Relaxed structures from a DFT study of Al-Mo divacancy in Al8Mo3 (C2/m)

They can include metastable forms and reference structures, such as a clean host or a free molecule. Learned potentials proposed many of the starting structures, and made any amorphous part.

A periodic cell (Al71Mo26), relaxed in r2SCAN:
97
Lattice="0 10.8969 0 7.2788 0 9.8477 6.4837 -5.4485 -9.8477" pbc="T T T"
Al 5.758 -3.643 -8.101
Al 5.751 -0.027 -8.107
Al 5.762 3.616 -8.105
Al 7.646 -1.833 -7.051
Al 7.658 1.803 -7.149
Al 7.664 5.424 -7.15
Mo 4.947 -1.837 -6.472
Mo 4.952 1.795 -6.535
Mo 4.952 5.441 -6.508
Al 6.778 -3.711 -5.353
Al 6.779 0.04 -5.337
Al 6.814 3.622 -5.349
Al 8.979 -1.835 -4.553
Al 4.24 0.072 -4.551
Al 8.812 1.836 -4.541
Al 4.23 3.605 -4.515
Al 8.822 5.41 -4.536
Al 4.203 7.193 -4.546
Mo 10.679 -3.645 -3.373
Mo 10.68 -0.025 -3.384
Mo 6.114 1.85 -3.443
Mo 10.683 3.617 -3.378
Mo 6.082 5.431 -3.37
Al 7.964 -3.65 -2.756
Al 7.907 -0.016 -2.81
Al 3.366 -1.797 -2.686
Al 3.474 1.751 -2.69
Al 7.966 3.616 -2.733
Al 3.407 5.428 -2.72
Al 5.324 7.391 -1.904
Al 9.783 -1.828 -1.827
Al 9.822 1.792 -1.809
Al 5.286 3.577 -1.781
Al 9.858 5.429 -1.79
Al 7.152 1.723 -0.961
Al 11.832 -3.638 -0.91
Al 7.179 -1.788 -0.892
Al 2.747 -0.008 -0.883
Al 11.821 -0.028 -0.917
Al 2.674 3.608 -0.906
Al 11.823 3.609 -0.908
Al 7.223 5.442 -0.914
Al 2.678 7.229 -0.903
Mo 13.744 -1.835 -0.015
Mo 9.131 -0.036 -0.045
Mo 4.563 1.819 0.017
Mo 13.739 1.788 -0.017
Mo 9.162 3.612 -0.026
Mo 4.583 5.439 -0.043
Mo 13.741 5.436 -0.009
Mo 9.157 7.257 -0.03
Mo 4.555 9.015 -0.001
Al 6.43 -0.021 0.849
Al 6.489 3.601 0.842
Al 11.071 -1.833 0.867
Al 1.907 1.812 0.884
Al 11.067 1.792 0.854
Al 1.899 5.413 0.879
Al 11.073 5.434 0.858
Al 6.473 7.245 0.851
Al 1.907 9.061 0.855
Al 8.427 -1.831 1.736
Al 3.862 -0.024 1.717
Al 8.423 1.786 1.716
Al 3.875 3.618 1.742
Al 8.441 5.431 1.729
Al 3.862 7.246 1.729
Al 10.33 -0.011 2.712
Al 5.759 1.788 2.695
Al 10.343 3.61 2.688
Al 5.768 5.438 2.697
Al 10.329 7.245 2.704
Al 5.76 9.06 2.704
Mo 7.655 -0.02 3.347
Mo 7.653 3.61 3.335
Mo 3.065 5.428 3.35
Mo 7.656 7.246 3.342
Mo 3.067 9.065 3.338
Mo 3.066 1.798 3.356
Al 9.533 -1.831 4.516
Al 4.923 -0.017 4.494
Al 9.497 1.816 4.498
Al 4.983 3.611 4.477
Al 9.499 5.412 4.495
Al 4.916 7.246 4.492
Al 6.944 1.787 5.327
Al 6.94 5.437 5.327
Al 6.935 9.065 5.319
Mo 8.804 -0.021 6.494
Mo 8.782 3.608 6.475
Mo 8.782 7.25 6.477
Al 6.088 -0.02 7.113
Al 6.093 3.61 7.103
Al 6.08 7.25 7.104
Al 8.009 1.79 8.082
Al 7.982 5.429 8.064
Al 7.982 9.065 8.084

A periodic cell (Al71Mo26), relaxed in r2SCAN:
97
Lattice="0 10.8969 0 7.2788 0 9.8477 6.4837 -5.4485 -9.8477" pbc="T T T"
Mo 6.497 -1.815 -9.816
Mo 6.492 1.828 -9.808
Mo 6.505 5.437 -9.804
Al 5.785 -3.629 -8.055
Al 5.774 0.005 -8.06
Al 5.811 3.626 -8.037
Al 7.676 -1.811 -7.098
Al 7.682 1.806 -7.063
Al 7.675 5.456 -7.077
Mo 4.987 -1.814 -6.452
Mo 4.995 5.44 -6.453
Mo 4.995 1.823 -6.443
Al 6.85 -3.605 -5.292
Al 6.854 -0.021 -5.281
Al 6.697 3.63 -5.253
Al 8.852 -1.802 -4.464
Al 4.274 0.003 -4.469
Al 4.209 3.631 -4.452
Al 8.877 5.502 -4.461
Al 4.27 7.263 -4.471
Al 8.921 1.744 -4.441
Mo 10.721 -0.003 -3.372
Mo 10.722 3.643 -3.431
Mo 10.697 -3.64 -3.319
Mo 6.115 -1.812 -3.308
Mo 6.122 1.814 -3.311
Mo 6.109 5.446 -3.324
Al 8.008 -3.624 -2.667
Al 3.415 -1.812 -2.693
Al 3.421 1.805 -2.675
Al 8.073 3.587 -2.733
Al 3.416 5.455 -2.684
Al 8.066 0.037 -2.631
Al 9.91 -1.769 -1.73
Al 5.344 0.004 -1.696
Al 5.332 3.625 -1.701
Al 9.907 5.392 -1.738
Al 5.318 7.268 -1.714
Al 11.85 -3.635 -0.851
Al 11.781 0.077 -0.888
Al 7.373 1.831 -0.858
Al 11.766 3.551 -0.907
Al 7.293 5.428 -0.866
Al 2.692 7.26 -0.852
Al 7.295 -1.809 -0.834
Al 2.698 0 -0.845
Al 2.682 3.636 -0.845
Mo 9.202 -3.638 0.018
Mo 9.187 -0.018 0.066
Mo 4.59 1.795 0.064
Mo 9.182 3.655 0.063
Mo 4.595 5.47 0.057
Mo 4.603 9.08 0.088
Al 11.112 -1.799 0.9
Al 6.521 0.022 0.925
Al 1.942 1.809 0.925
Al 11.063 1.824 0.912
Al 6.527 3.624 0.921
Al 11.107 5.421 0.899
Al 1.939 5.46 0.923
Al 6.518 7.25 0.919
Al 1.903 9.076 0.867
Al 8.511 -1.814 1.787
Al 8.483 1.817 1.772
Al 3.903 3.631 1.799
Al 8.488 5.443 1.786
Al 3.847 -0.115 1.93
Al 3.844 7.384 1.93
Al 5.784 5.448 2.742
Al 10.388 7.263 2.746
Al 10.38 0.001 2.755
Al 5.781 1.816 2.754
Al 10.369 3.632 2.757
Al 5.895 9.078 2.774
Mo 7.691 0.006 3.397
Mo 3.087 1.824 3.386
Mo 7.687 3.628 3.395
Mo 3.091 5.438 3.372
Mo 7.699 7.26 3.384
Al 9.543 -1.817 4.546
Al 9.529 1.81 4.544
Al 9.527 5.455 4.539
Al 4.973 0.061 4.59
Al 4.95 3.636 4.552
Al 4.975 7.195 4.585
Al 6.964 1.831 5.369
Al 6.957 5.425 5.36
Al 6.941 9.088 5.363
Mo 8.806 -0.002 6.528
Mo 8.808 3.631 6.531
Mo 8.809 7.267 6.517
Al 6.075 7.26 7.12
Al 6.103 -0.006 7.164
Al 6.091 3.642 7.168
Al 7.995 1.813 8.122
Al 7.967 5.458 8.111
Al 7.97 9.074 8.102

A periodic cell (Al71Mo26), relaxed in r2SCAN:
97
Lattice="0 10.8969 0 7.2788 0 9.8477 6.4837 -5.4485 -9.8477" pbc="T T T"
Mo 6.486 -1.802 -9.812
Mo 6.486 5.431 -9.812
Al 5.787 -3.634 -8.049
Al 5.821 0.014 -8.039
Al 5.82 3.616 -8.039
Al 7.656 -1.808 -7.095
Al 7.656 5.437 -7.094
Al 7.727 1.817 -7.04
Mo 4.934 -1.812 -6.479
Mo 4.94 1.815 -6.47
Mo 4.934 5.442 -6.478
Al 6.814 -3.634 -5.322
Al 6.684 -0.032 -5.315
Al 6.684 3.663 -5.314
Al 8.913 1.816 -4.586
Al 8.86 -1.839 -4.518
Al 4.179 0 -4.5
Al 4.179 3.629 -4.501
Al 8.86 5.468 -4.518
Al 4.223 7.263 -4.504
Mo 6.086 -1.809 -3.361
Mo 6.104 1.815 -3.39
Mo 6.086 5.438 -3.36
Mo 10.69 -3.634 -3.343
Mo 10.708 -0.006 -3.335
Mo 10.709 3.635 -3.335
Al 8.006 0.007 -2.792
Al 8.005 3.623 -2.791
Al 7.98 -3.634 -2.719
Al 3.398 -1.81 -2.713
Al 3.381 1.815 -2.706
Al 3.398 5.44 -2.713
Al 5.289 0.021 -1.754
Al 5.289 3.609 -1.753
Al 5.301 7.263 -1.774
Al 9.878 -1.813 -1.746
Al 9.893 1.815 -1.737
Al 9.879 5.443 -1.746
Al 11.85 -3.634 -0.853
Al 7.252 -1.797 -0.896
Al 11.837 -0.001 -0.868
Al 7.259 1.815 -0.898
Al 11.837 3.631 -0.868
Al 7.252 5.426 -0.896
Al 2.708 7.263 -0.89
Al 2.684 -0.016 -0.845
Al 2.684 3.645 -0.844
Mo 9.183 -3.634 -0.007
Mo 4.595 -1.811 -0.032
Mo 9.163 0.004 0.01
Mo 13.751 1.815 -0.008
Mo 9.163 3.626 0.01
Mo 4.595 5.44 -0.032
Mo 4.561 1.815 0.057
Al 6.441 7.263 0.847
Al 11.085 -1.81 0.904
Al 6.463 -0.002 0.886
Al 1.946 1.814 0.924
Al 11.082 1.815 0.905
Al 6.463 3.631 0.886
Al 11.085 5.439 0.904
Al 1.953 5.534 0.902
Al 1.953 8.993 0.902
Al 8.437 -1.823 1.744
Al 8.438 5.453 1.744
Al 8.433 1.815 1.774
Al 3.82 -0.185 1.916
Al 3.818 3.815 1.916
Mo 3.814 7.265 2.051
Al 10.328 -0.002 2.726
Al 5.716 1.815 2.69
Al 10.329 3.632 2.726
Al 5.78 5.495 2.713
Al 10.338 7.263 2.727
Al 5.78 9.031 2.715
Mo 7.659 7.263 3.348
Mo 7.63 -0.015 3.356
Mo 3.074 1.815 3.351
Mo 7.63 3.645 3.356
Al 9.494 -1.823 4.515
Al 9.486 1.815 4.505
Al 9.494 5.452 4.516
Al 4.962 7.262 4.544
Al 4.952 0.042 4.554
Al 4.952 3.588 4.554
Al 6.942 1.815 5.347
Al 6.912 5.449 5.348
Al 6.912 9.077 5.348
Mo 8.777 0.002 6.502
Mo 8.777 3.627 6.502
Mo 8.786 7.263 6.493
Al 6.107 0.006 7.163
Al 6.107 3.624 7.163
Al 6.113 7.263 7.16
Al 7.999 1.815 8.133
Al 8.007 5.451 8.106
Al 8.007 9.075 8.105

A periodic cell (Al71Mo26), relaxed in r2SCAN:
97
Lattice="0 10.8969 0 7.2788 0 9.8477 6.4837 -5.4485 -9.8477" pbc="T T T"
Al 5.789 -3.623 -8.102
Al 5.788 -0.012 -8.103
Al 5.834 3.631 -8.076
Al 7.692 -1.817 -7.163
Al 7.682 1.756 -7.12
Al 7.684 5.505 -7.12
Mo 4.963 -1.817 -6.506
Mo 4.986 1.819 -6.508
Mo 4.986 5.443 -6.508
Al 6.829 -3.58 -5.339
Al 6.828 -0.055 -5.338
Al 6.686 3.63 -5.33
Al 8.841 -1.817 -4.547
Al 4.246 -0.001 -4.525
Al 8.839 1.686 -4.508
Al 4.19 3.631 -4.513
Al 8.84 5.575 -4.51
Al 4.247 7.263 -4.525
Mo 10.677 3.631 -3.484
Mo 10.699 -3.642 -3.361
Mo 6.095 -1.817 -3.369
Mo 10.699 0.007 -3.361
Mo 6.115 1.808 -3.396
Mo 6.115 5.454 -3.397
Al 7.995 3.631 -2.826
Al 7.983 -3.601 -2.706
Al 3.411 -1.817 -2.73
Al 7.983 -0.034 -2.705
Al 3.41 1.804 -2.725
Al 3.41 5.458 -2.726
Al 9.896 -1.818 -1.773
Al 9.895 1.829 -1.794
Al 5.299 3.631 -1.787
Al 9.895 5.433 -1.794
Al 5.302 -0.008 -1.738
Al 5.303 7.27 -1.737
Al 11.864 -3.645 -0.896
Al 7.247 -1.817 -0.869
Al 2.736 -0.001 -0.867
Al 11.864 0.01 -0.896
Al 7.261 1.824 -0.916
Al 2.689 3.631 -0.879
Al 11.861 3.631 -0.906
Al 7.262 5.438 -0.916
Al 2.736 7.262 -0.868
Mo 9.193 -3.642 -0.027
Mo 4.608 -1.818 -0.037
Mo 9.193 0.008 -0.027
Mo 4.603 1.842 -0.047
Mo 9.192 3.631 -0.033
Mo 4.603 5.42 -0.047
Mo 0.032 7.281 0.009
Mo 0.033 10.878 0.009
Al 1.996 9.079 0.84
Al 11.1 -1.818 0.866
Al 6.409 0.012 0.864
Al 2.012 1.767 0.904
Al 11.098 1.826 0.873
Al 6.489 3.631 0.856
Al 11.098 5.436 0.874
Al 2.012 5.495 0.904
Al 6.409 7.249 0.863
Al 8.456 -1.817 1.724
Al 8.436 1.811 1.726
Al 3.876 3.632 1.741
Al 8.436 5.451 1.725
Al 5.709 1.797 2.633
Al 5.71 5.465 2.633
Al 5.805 9.079 2.64
Al 10.357 -0.003 2.701
Al 10.352 3.631 2.707
Al 10.357 7.265 2.701
Mo 7.646 0.001 3.324
Mo 7.669 3.631 3.326
Mo 7.646 7.261 3.324
Mo 3.069 1.838 3.382
Mo 3.069 5.426 3.382
Al 3.184 9.075 3.39
Al 9.515 -1.817 4.491
Al 4.984 0.134 4.5
Al 9.507 1.804 4.481
Al 4.939 3.631 4.472
Al 9.507 5.457 4.481
Al 4.984 7.128 4.501
Al 6.964 1.853 5.316
Al 6.963 5.409 5.315
Al 6.928 9.079 5.287
Mo 8.791 -0.003 6.468
Mo 8.795 3.631 6.475
Mo 8.791 7.266 6.467
Al 6.119 0.004 7.088
Al 6.109 3.631 7.135
Al 6.119 7.258 7.088
Al 8.033 1.806 8.098
Al 8.033 5.456 8.098
Al 8.02 9.079 8.074
Mo 7.287 3.631 9.833

A periodic cell (Al71Mo26), relaxed in r2SCAN:
97
Lattice="0 10.8969 0 7.2788 0 9.8477 6.4837 -5.4485 -9.8477" pbc="T T T"
Al 5.768 -3.614 -8.073
Al 5.755 0.013 -8.073
Al 5.759 3.642 -8.074
Al 7.666 -1.798 -7.102
Al 7.66 1.824 -7.1
Al 7.668 5.459 -7.107
Mo 4.95 -1.799 -6.482
Mo 4.95 1.824 -6.488
Mo 4.953 5.467 -6.481
Al 6.818 -3.596 -5.326
Al 6.798 0.004 -5.314
Al 6.814 3.638 -5.319
Al 8.817 -1.795 -4.508
Al 4.224 0.023 -4.489
Al 8.801 1.82 -4.513
Al 4.295 3.616 -4.49
Al 8.816 5.465 -4.524
Al 4.247 7.322 -4.514
Mo 6.109 5.498 -3.459
Mo 10.67 -3.618 -3.356
Mo 10.668 0.012 -3.357
Mo 6.087 1.827 -3.408
Mo 10.668 3.649 -3.365
Mo 6.059 -1.814 -3.344
Al 7.905 3.654 -2.774
Al 3.422 5.439 -2.813
Al 7.95 -3.617 -2.739
Al 3.392 -1.807 -2.705
Al 7.942 0.018 -2.718
Al 3.453 1.88 -2.663
Al 9.846 -1.805 -1.765
Al 5.274 0.055 -1.76
Al 9.806 1.84 -1.78
Al 9.823 5.458 -1.781
Al 5.255 7.14 -1.699
Al 11.822 -3.625 -0.881
Al 7.214 -1.814 -0.892
Al 2.656 0.015 -0.878
Al 11.818 0.019 -0.891
Al 7.14 1.901 -0.923
Al 11.811 3.647 -0.888
Al 2.747 3.662 -0.875
Al 7.19 5.401 -0.94
Al 2.646 7.267 -0.894
Mo 9.157 -3.623 0.003
Mo 13.734 -1.8 0.009
Mo 9.153 0.013 -0.001
Mo 13.735 1.827 0
Mo 9.135 3.649 -0.001
Mo 13.739 5.459 0.01
Mo 4.568 9.068 -0.003
Mo 4.548 1.779 0.074
Al 11.069 -1.8 0.886
Al 6.489 0.021 0.879
Al 1.92 1.843 0.902
Al 11.063 1.832 0.886
Al 6.456 3.639 0.888
Al 1.87 5.454 0.899
Al 11.066 5.458 0.897
Al 6.499 7.254 0.871
Al 1.912 9.079 0.897
Al 3.885 3.748 1.669
Al 8.376 5.452 1.722
Al 3.884 7.167 1.68
Al 8.438 -1.802 1.758
Al 3.864 0.006 1.776
Al 8.428 1.83 1.758
Al 10.339 0.018 2.728
Al 5.744 1.831 2.722
Al 10.346 3.644 2.743
Al 10.343 7.276 2.726
Al 5.751 9.077 2.71
Al 5.768 5.456 2.832
Mo 3.077 9.064 3.348
Mo 7.651 0.009 3.369
Mo 3.071 1.851 3.367
Mo 7.658 3.647 3.376
Mo 3.05 5.458 3.379
Mo 7.655 7.268 3.364
Al 9.499 -1.791 4.519
Al 4.913 0.007 4.511
Al 9.509 1.824 4.533
Al 4.898 3.611 4.529
Al 9.503 5.464 4.511
Al 4.891 7.309 4.522
Al 6.93 1.822 5.345
Al 6.922 9.102 5.344
Al 6.925 5.459 5.363
Mo 8.771 0.021 6.495
Mo 8.787 3.651 6.507
Mo 8.759 7.275 6.489
Al 6.073 0.018 7.129
Al 6.078 3.644 7.138
Al 6.067 7.276 7.128
Al 8.002 1.836 8.111
Al 8.051 5.454 8.135
Al 7.971 9.1 8.089

A periodic cell (Al71Mo26), relaxed in r2SCAN:
97
Lattice="0 10.8969 0 7.2788 0 9.8477 6.4837 -5.4485 -9.8477" pbc="T T T"
Al 5.785 -3.614 -8.135
Al 5.825 0.016 -8.076
Al 5.812 3.638 -8.1
Al 7.691 5.46 -7.174
Al 7.686 -1.8 -7.144
Al 7.715 1.839 -7.114
Mo 4.994 -1.802 -6.511
Mo 4.988 1.829 -6.488
Mo 4.982 5.463 -6.521
Al 6.822 -3.645 -5.359
Al 6.822 3.692 -5.36
Al 6.856 0.011 -5.34
Al 8.808 -1.89 -4.562
Al 8.782 1.96 -4.576
Al 4.266 0.017 -4.526
Al 4.273 3.631 -4.517
Al 8.837 5.451 -4.53
Al 4.259 7.287 -4.529
Al 10.713 0.096 -3.791
Mo 10.693 -3.63 -3.359
Mo 6.129 -1.797 -3.377
Mo 6.111 1.83 -3.362
Mo 10.632 3.678 -3.382
Mo 6.101 5.47 -3.373
Al 8.01 -3.63 -2.726
Al 3.421 -1.804 -2.743
Al 7.94 0.019 -2.727
Al 3.401 1.83 -2.723
Al 7.996 3.671 -2.712
Al 3.428 5.465 -2.747
Al 9.914 -1.704 -1.823
Al 5.285 0.011 -1.767
Al 9.896 1.776 -1.828
Al 5.301 3.652 -1.766
Al 9.894 5.452 -1.759
Al 5.309 7.284 -1.755
Al 11.879 3.487 -1.015
Al 11.844 -3.612 -0.905
Al 7.276 -1.82 -0.89
Al 2.664 -0.02 -0.896
Al 11.896 0.121 -0.908
Al 7.271 1.848 -0.886
Al 2.672 3.691 -0.893
Al 7.261 5.475 -0.884
Al 2.729 7.272 -0.91
Mo 9.197 -3.605 -0.014
Mo 4.61 -1.783 -0.047
Mo 9.169 0.026 0.027
Mo 4.585 1.839 -0.002
Mo 9.172 3.634 -0.002
Mo 4.613 5.446 -0.036
Mo 0.048 7.258 0.04
Al 11.098 -1.766 0.847
Al 6.506 0.012 0.841
Al 1.93 1.841 0.844
Al 11.117 5.407 0.826
Al 11.099 1.839 0.884
Al 6.496 3.668 0.89
Al 2.021 5.55 0.913
Al 6.421 7.268 0.886
Al 1.999 9.012 0.89
Al 3.855 -0.024 1.719
Al 3.88 3.708 1.75
Al 8.446 -1.816 1.754
Al 8.471 1.834 1.768
Al 8.452 5.475 1.753
Al 5.784 1.784 2.649
Al 5.735 9.114 2.602
Al 10.384 0.018 2.703
Al 10.376 3.636 2.698
Al 5.726 5.507 2.741
Al 10.394 7.283 2.681
Mo 3.09 1.843 3.324
Mo 7.673 0.003 3.351
Mo 7.662 3.645 3.364
Mo 7.659 7.284 3.417
Mo 3.062 9.11 3.36
Mo 3.116 5.459 3.493
Al 4.964 3.483 4.415
Al 4.885 7.491 4.379
Al 9.521 -1.757 4.479
Al 4.938 -0.001 4.489
Al 9.524 1.83 4.503
Al 9.584 5.414 4.468
Al 6.943 1.777 5.332
Al 7.062 5.463 5.301
Al 6.896 9.083 5.367
Mo 8.876 7.274 6.346
Mo 8.794 -0.009 6.473
Mo 8.782 3.665 6.475
Al 6.086 -0.023 7.146
Al 6.101 3.646 7.09
Al 7.968 5.554 8.022
Al 7.978 9.008 8.037
Al 7.999 1.819 8.066
Mo 7.294 -0.005 9.812
Mo 7.274 3.682 9.791
